Relaxed surfaces of Bi8Ti16O43 (P1)

Miller indices refer to the conventional cell with roughly a = 7.6 Å, b = 7.6 Å, c = 15.0 Å, alpha = 90.0°, beta = 92.9°, gamma = 75.5°. A slab's termination, or an adsorbate's site, needn't be the most stable one. Unless it was free, the lattice is the bulk crystal's, which may come from another functional.

A (100) slab (16 Bi, 86 O and 32 Ti atoms), relaxed in r2SCAN with the first 71 atoms held:
134
Lattice="7.5957 0 0 -0.0082 14.9945 0 0 0 31.5069" pbc="T T F"
O 2.886 3.396 12.073
O 0.863 10.919 12.092
O 4.66 10.904 12.077
O 6.721 3.416 12.24
Ti 6.619 1.624 12.708
Ti 2.843 1.722 12.815
Ti 0.939 9.218 12.83
Ti 4.748 9.199 12.83
O 0.88 13.53 12.817
O 4.791 13.513 12.837
O 2.922 5.958 12.908
O 6.593 6.013 12.854
O 0.926 1.538 13.221
O 4.755 1.552 13.232
O 2.831 9.014 13.216
O 6.635 9.034 13.238
O 2.855 0.047 14.045
O 6.642 0.148 14.102
O 0.93 7.557 14.06
O 4.73 7.599 14.112
Ti 2.789 7.307 14.233
Ti 6.6 7.273 14.221
Ti 0.964 14.806 14.186
Ti 4.746 14.781 14.227
Bi 4.337 4.355 14.703
Bi 3.126 11.788 14.707
Bi 6.893 11.758 14.668
O 2.768 2.845 14.776
Bi 0.462 4.118 14.751
O 0.98 10.349 14.785
O 4.768 10.348 14.774
O 0.839 13.224 15.414
O 4.689 13.229 15.441
O 6.653 5.726 15.469
O 2.947 5.772 15.496
O 1.053 0.677 15.977
O 4.748 0.699 16.01
O 2.746 8.195 16.024
O 6.603 8.184 16.032
Bi 6.413 2.211 16.623
O 4.667 3.598 16.71
O 2.886 11.061 16.719
O 6.645 11.066 16.702
Bi 2.631 2.073 16.79
O 0.974 3.555 16.833
Bi 1.222 9.614 16.804
Bi 5.032 9.591 16.788
Ti 0.901 14.085 17.163
Ti 2.873 6.642 17.293
Ti 6.685 6.629 17.268
O 2.818 13.848 17.344
Ti 4.713 14.162 17.256
O 0.951 6.355 17.41
O 6.618 13.87 17.373
O 4.751 6.395 17.454
O 6.646 4.886 18.242
O 0.925 12.399 18.208
O 2.849 4.951 18.325
O 4.727 12.432 18.276
O 0.953 0.463 18.524
O 4.694 0.422 18.638
O 6.651 7.948 18.628
O 2.816 7.987 18.61
Ti 2.837 12.232 18.637
Ti 0.937 4.69 18.677
Ti 4.742 4.734 18.681
Ti 6.632 12.223 18.65
O 4.778 3.042 19.426
O 6.552 10.55 19.43
O 2.755 10.564 19.444
O 1.017 3.062 19.593
O 0.867 3.653 7.579
Bi 2.582 5.168 7.622
Bi 6.358 4.95 7.678
O 1.138 6.59 8.242
O 4.628 6.31 8.27
O 2.562 0.888 8.619
O 6.895 0.867 8.579
Bi 4.714 2.566 8.885
Bi 0.943 2.317 9.203
O 3.011 3.981 9.347
O 6.403 3.906 9.53
O 4.712 14.121 9.77
Ti 6.62 14.552 9.806
O 0.916 14.013 9.862
Ti 2.818 14.591 9.899
O 6.651 6.607 10.025
Ti 0.94 6.936 10.066
Ti 4.737 6.903 10.082
O 2.851 6.698 10.216
O 2.832 12.735 10.83
O 6.591 12.698 10.763
O 0.946 5.232 10.947
O 4.752 5.314 11.066
O 6.64 0.713 11.207
O 0.913 8.366 11.209
O 4.796 8.355 11.214
O 2.805 0.711 11.303
Ti 0.914 12.585 11.326
Ti 4.728 12.565 11.339
Ti 6.64 5.022 11.358
Ti 2.853 5.073 11.361
Ti 0.94 1.315 20.095
Ti 4.732 1.356 20.144
O 2.802 13.231 20.135
O 6.657 13.215 20.144
Ti 2.86 8.88 20.17
Ti 6.652 8.896 20.178
O 0.838 5.617 20.252
O 4.85 5.569 20.291
O 0.947 8.679 20.532
O 4.75 8.655 20.501
O 2.843 1.188 20.648
O 6.629 1.185 20.627
O 2.854 7.182 21.186
Ti 0.978 7.005 21.442
Ti 4.731 7.002 21.448
O 6.654 7.377 21.596
Ti 2.843 14.321 21.564
Ti 6.65 14.331 21.557
O 0.924 14.842 21.59
O 4.726 14.818 21.614
O 6.646 10.035 21.97
O 2.866 9.888 22.149
Bi 1.192 11.391 22.269
Bi 4.988 11.481 22.344
O 2.727 12.999 22.816
O 6.577 13.002 22.808
O 1.248 7.41 23.243
O 4.493 7.413 23.232
Bi 6.7 8.93 23.795
Bi 2.864 8.702 23.939
O 0.857 10.272 24.013
O 5.026 10.33 24.077

A (101) slab (16 Bi, 86 O and 32 Ti atoms), relaxed in r2SCAN with the first 55 atoms held:
134
Lattice="7.5957 0 0 -1.9003 17.0188 0 0 0 27.222" pbc="T T F"
Bi 1.234 9.809 11.516
Bi 5.001 9.799 11.468
O 6.654 3.742 11.607
Ti 0.981 4.051 11.625
Ti 4.793 4.05 11.597
O 4.754 2.057 11.722
O 2.859 3.759 11.664
O 0.957 2.08 11.825
Ti 4.719 15.029 11.8
Ti 0.943 15.071 11.938
Ti 6.641 1.692 12.03
O 0.986 16.901 11.993
Ti 2.85 1.731 12.053
O -0.975 14.73 12.225
O 2.855 14.738 12.241
O 4.82 16.847 12.152
Ti -0.928 12.756 12.35
O 0.955 13.029 12.324
Bi 3.14 6.928 12.443
Ti 2.854 12.716 12.376
O 4.741 13.096 12.419
Bi -0.67 6.942 12.468
O -1.053 10.799 12.774
O 2.797 10.791 12.8
O 0.994 8.284 13.016
O 4.753 8.296 13.003
O 0.924 4.695 13.394
O 4.759 4.652 13.393
O 6.593 1.905 13.828
O 2.922 1.833 13.853
O 0.868 15.237 14.193
O -0.847 12.763 14.339
O 2.848 12.768 14.378
Ti -0.991 10.819 14.723
Bi -1.438 16.396 14.72
O 0.926 10.527 14.784
O 4.726 10.535 14.82
Ti 2.821 10.849 14.84
Bi 2.437 16.631 14.779
O -0.967 8.847 14.937
O 2.835 8.848 15.013
Ti 0.939 4.807 15.191
Ti 4.748 4.789 15.182
O 4.66 6.652 15.24
O 0.863 6.659 15.26
Ti 0.945 8.511 15.252
Ti 4.74 8.498 15.26
O 2.831 4.455 15.45
O 6.635 4.464 15.479
Ti 2.789 2.477 15.63
Ti 6.6 2.451 15.604
O 0.93 2.777 15.582
O 4.73 2.792 15.647
Bi 4.513 13.867 15.584
Bi 0.731 13.671 15.675
O 4.706 5.131 7.331
O 1.067 5.02 7.411
O 0.806 1.799 7.684
O 4.984 16.008 7.7
O 0.689 16.044 7.812
Bi 2.374 3.188 8.143
O -0.964 13.828 8.119
O 2.82 13.934 8.096
Bi 6.203 2.974 8.22
Ti 4.733 14.375 8.285
O 0.939 12.257 8.446
O 4.714 12.255 8.356
Ti 0.921 14.376 8.397
O -0.984 10.092 8.539
O 2.807 10.111 8.594
O 0.945 8.013 8.711
O 4.738 8.025 8.722
Ti -0.969 11.954 8.78
Ti 2.844 11.965 8.786
Ti 4.72 5.836 8.852
Ti 0.919 5.86 8.912
O 6.636 6.369 8.913
Bi 0.902 0.152 8.968
Bi 4.627 0.452 8.957
O 2.824 6.379 9.014
Ti -0.893 8.307 8.954
Ti 2.906 8.302 8.961
O 4.801 4.025 9.619
O 2.831 1.508 9.68
O 1.118 4.044 9.671
O 6.513 1.454 9.81
O 4.751 14.826 10.059
O 0.902 14.767 10.156
O -1.025 12.081 10.559
O 2.891 12.101 10.567
O -0.903 8.507 10.857
O 2.885 8.508 10.863
O 0.801 6.048 11.131
O 4.674 6.051 11.169
O 6.653 0.421 15.982
O 2.967 0.487 16.069
O 2.748 15.034 16.337
O -0.938 14.973 16.384
O 2.766 11.447 16.6
O -0.924 11.486 16.556
O 0.906 8.804 17.018
O 4.753 8.782 17.024
O 1.042 5.005 17.467
O 4.826 5.01 17.458
O 6.552 2.429 17.561
O 2.699 2.463 17.57
Bi -0.611 6.261 18.094
Bi 3.178 6.259 18.109
O 0.948 0.123 18.231
Ti 2.785 15.219 18.246
O 4.743 0.132 18.274
Ti -0.975 11.581 18.341
Ti -1 15.197 18.267
Ti 2.85 0.649 18.364
Ti 6.66 0.643 18.371
Ti 2.818 11.589 18.392
O 0.94 15.513 18.524
O 4.734 15.495 18.474
O 4.717 11.286 18.718
O -0.926 13.411 18.675
O 2.816 13.424 18.663
Ti 0.941 9.187 18.789
Ti 4.744 9.182 18.793
O 0.923 11.277 18.759
Bi 5.172 3.435 19.028
O -0.981 9.666 19.033
O 2.821 9.661 19.042
Bi 1.376 3.429 19.075
O 0.826 7.502 19.346
O 4.625 7.505 19.356
O 2.991 4.747 19.535
O 6.761 4.757 19.524
O 2.78 1.429 19.861
O 6.616 1.39 19.877

A (010) slab (16 Bi, 86 O and 32 Ti atoms), relaxed in r2SCAN with the first 59 atoms held:
134
Lattice="7.6003 0 0 0.7007 14.9781 0 0 0 29.8215" pbc="T T F"
O 5.921 1.142 11.686
O 5.43 4.049 11.927
Ti 5.389 14.623 12.044
O 4.908 6.825 12.053
O 4.344 12.905 12.294
O 3.413 0.974 12.433
Ti 3.597 5.285 12.391
O 2.768 3.617 12.495
Ti 1.955 1.979 12.767
O 2.138 6.251 12.789
O 1.906 9.327 12.878
O 0.64 0.392 13.073
Bi 8.006 12.075 13.055
Ti 0.892 7.629 13.16
O 7.728 3.223 13.265
O 7.204 6.133 13.389
O 6.786 8.614 13.576
Ti 5.493 7.126 13.837
O 5.721 14.247 13.903
Bi 5.79 2.621 14.012
O 4.47 5.41 14.117
O 4.229 8.446 14.171
Ti 4.298 12.836 14.23
O 3.787 11.066 14.446
Ti 2.806 9.482 14.597
O 2.858 13.712 14.649
O 1.99 1.803 14.706
Ti 0.895 0.166 14.945
O 1.506 7.876 14.927
Bi 6.516 10.237 15.115
O 1.084 10.699 15.092
O 6.827 1.106 15.32
Bi 0.835 4.645 15.342
O 8.01 13.612 15.38
O 6.388 4.005 15.612
O 5.804 6.827 15.742
Ti 6.298 14.559 15.748
O 5.272 12.878 15.944
O 4.311 0.918 16.007
Ti 4.539 5.223 16.059
O 3.727 3.559 16.17
O 3.055 6.171 16.435
Ti 2.888 1.93 16.451
O 2.929 9.216 16.537
Bi 1.524 12.163 16.707
O 1.557 0.374 16.756
Ti 1.858 7.574 16.819
O 1.1 3.185 16.976
O 0.526 6.081 17.012
O 7.779 8.523 17.338
O 7.174 11.481 17.341
Ti 6.446 7.049 17.499
O 6.619 14.309 17.606
Bi 6.78 2.547 17.71
O 5.393 5.389 17.795
Ti 5.348 12.692 17.903
O 5.26 8.454 17.958
O 4.563 11.052 18.13
O 3.902 13.706 18.243
O 7.43 1.949 7.342
O 5.86 14.138 7.432
Ti 6.276 0.598 7.867
Bi 6.354 4.631 8.087
O 2.272 0.938 8.294
O 4.344 4.172 8.427
O 3.893 6.803 8.401
Ti 4.316 14.636 8.425
O 4.849 1.382 8.519
O 3.331 13.121 8.625
O 1.147 6.375 8.651
O 1.715 3.7 8.772
Ti 2.738 5.338 8.794
Ti 0.977 2.049 8.86
O 1.025 9.24 9.213
O 7.254 0.256 9.338
Ti 7.73 7.676 9.529
O 6.701 3.256 9.649
O 6.274 6.14 9.618
Bi 7.208 12.266 9.734
O 5.969 8.573 9.88
Ti 4.604 7.151 10.014
O 5.26 11.583 10.002
O 4.743 14.405 10.228
Bi 4.657 2.683 10.304
O 3.321 5.564 10.485
Ti 3.443 12.807 10.453
O 3.493 8.642 10.588
O 2.713 11.135 10.799
O 1.143 1.747 10.915
Ti 1.876 9.525 10.856
O 1.957 13.766 10.921
O 0.706 7.758 11.213
Ti 0.089 0.219 11.25
O 7.626 10.775 11.251
Bi 5.27 9.942 11.381
O 7.033 13.548 11.485
Bi 7.428 4.69 11.674
O 3.106 1.67 18.31
Ti 3.755 9.37 18.255
O 2.495 7.812 18.611
Ti 2.594 14.933 18.628
Bi 7.521 9.965 18.905
O 1.959 10.619 18.851
O 1.339 13.588 18.997
O 0.129 1.067 19.082
Bi 1.926 4.773 19.182
O 6.714 6.815 19.431
O 7.522 3.752 19.464
O 6.169 12.716 19.623
Ti 7.226 14.387 19.582
O 4.818 3.415 19.725
Ti 5.466 5.138 19.828
O 5.214 0.746 19.995
Ti 3.808 1.859 19.958
O 3.915 6.001 20.128
O 4.092 9.086 20.184
O 2.28 0.631 20.431
O 2.368 3.21 20.634
Ti 2.814 7.508 20.672
Bi 2.562 11.968 20.663
O 1.423 6.102 20.818
Bi 0.607 2.105 20.925
O 1.127 8.556 20.979
Ti 7.268 6.935 21.136
O 7.399 13.965 21.353
O 6.335 5.41 21.46
Ti 5.962 12.656 21.51
O 4.413 13.241 21.818
Ti 4.73 9.307 21.852
O 6.277 8.226 22.02
O 5.923 10.862 21.961
O 3.528 7.866 22.268
O 3.178 10.493 22.276
Bi 1.039 10.049 22.496

A (011) slab (16 Bi, 86 O and 32 Ti atoms), relaxed in r2SCAN with the first 62 atoms held:
134
Lattice="7.6003 0 0 2.5916 16.6114 0 0 0 29.1423" pbc="T T F"
Ti 9.459 13.151 11.659
O 7.779 14.233 11.704
O 3.644 2.499 11.874
O 3.055 11.724 11.937
O 6.891 0.104 11.996
Ti 4.539 10.708 12.019
O 6.388 9.417 12.158
Ti 3.755 15.433 12.164
O 1.99 7.042 12.321
O 5.26 14.446 12.291
O 8.127 11.899 12.493
Ti 6.446 12.982 12.502
Bi 7.423 16.203 12.452
O 5.02 4.414 12.723
Bi 7.306 2.091 12.924
O 3.727 9.265 12.856
O 6.827 6.689 13.18
O 2.493 14.134 13.157
Ti 0.895 5.68 13.26
O 5.393 11.625 13.502
Ti 3.598 3.294 13.641
O 2.158 4.264 13.629
O 8.7 9.286 13.744
Ti 2.888 7.928 13.83
O 4.311 6.824 13.88
O 3.797 16.16 13.983
Ti 5.597 5.51 14.239
O 7.309 4.499 14.329
O 6.798 13.552 14.351
O 3.086 1.803 14.618
Bi 6.78 9.039 14.685
O 1.557 6.668 14.791
O 8.677 15.83 14.925
Bi 9.37 11.491 14.953
Ti 2.783 14.763 14.987
O 4.571 4.091 15.159
Ti 5.488 12.321 15.336
O 4.029 13.363 15.265
O 0.383 1.76 15.36
Ti 2.105 0.45 15.456
O 7.321 11.006 15.467
O 6.12 15.943 15.532
Bi 5.816 1.355 15.586
O 3.001 8.595 15.642
Ti 7.384 14.611 15.818
O 9.095 13.523 15.856
O 5.918 6.11 16.016
Bi 0.823 3.787 16.16
O 4.659 10.871 16.168
O 7.812 8.294 16.539
O 3.397 15.767 16.462
Ti 1.929 7.194 16.604
O 6.361 13.197 16.828
O 3.202 5.851 16.854
O 6.473 3.457 17.031
Ti 4.647 4.791 16.998
O 2.018 10.859 17.033
Ti 3.846 9.523 17.137
O 2.229 1.07 17.313
O 5.304 8.474 17.283
Ti 6.579 7.111 17.523
O 8.26 6.022 17.559
O 2.055 12.665 7.406
O 4.828 10.47 7.77
O 2.057 9.912 8.116
O 6.991 12.504 8.107
Ti 8.67 11.453 8.327
Bi 7.323 8.311 8.408
O 9.045 15.094 8.584
Bi 6.881 14.631 8.707
Ti 3.782 9.246 8.764
O 4.474 13.177 8.767
Ti 2.675 13.674 8.814
O 5.305 8.01 8.912
Ti 5.519 11.607 9.009
O 1.115 5.397 9.079
O 7.211 10.277 9.191
O 4.072 2.79 9.437
O 2.745 7.81 9.601
Bi 6.631 0.733 9.827
O 9.237 12.38 9.825
O 1.297 2.557 9.869
Ti 7.815 4.175 10.032
O 6.104 5.03 10.038
O 4.262 10.221 10.171
O 4.598 0.257 10.365
Ti 2.866 1.746 10.4
Ti 2.044 6.403 10.427
O 7.687 7.632 10.382
O 3.492 5.323 10.642
Ti 4.733 3.962 10.73
O 2.9 14.44 10.698
O 6.418 2.656 10.897
O 5.823 12.007 11.002
O 1.926 0.215 11.174
Bi 5.72 7.338 11.249
O 0.764 4.896 11.556
Bi 8.393 9.857 11.634
O 7.551 15.307 17.625
Bi 7.697 10.655 17.833
O 3.892 3.49 18.06
O 2.455 8.046 18.286
Bi 3.078 13.333 18.345
O 6.995 0.85 18.437
Ti 3.62 16.434 18.441
O 5.479 5.816 18.454
O 4.791 14.822 18.608
Ti 2.873 1.986 18.738
Ti 6.395 13.914 18.729
O 1.281 3.305 18.768
O 8.246 12.581 18.891
O 4.038 10 19.032
Bi 6.803 2.944 19.128
Ti 8.131 16.174 19.069
O 9.892 15.142 19.15
O 4.47 1.084 19.256
O 6.866 7.77 19.328
Bi 2.131 6.042 19.397
O 5.54 12.399 19.378
O 1.78 0.813 19.74
O 8.859 10.046 19.989
O 7.255 14.876 20.069
Ti 2.898 8.819 20.248
Ti 5.686 6.438 20.361
O 3.882 7.108 20.366
Ti 4.731 11.02 20.374
O 3.128 12.391 20.351
O 6.243 4.904 20.81
O 1.451 7.67 20.842
Ti 7.366 8.656 20.822
O 6.379 10.327 20.889
Bi 8.717 11.985 20.856
O 3.59 9.919 21.475
O 6.364 7.589 21.77
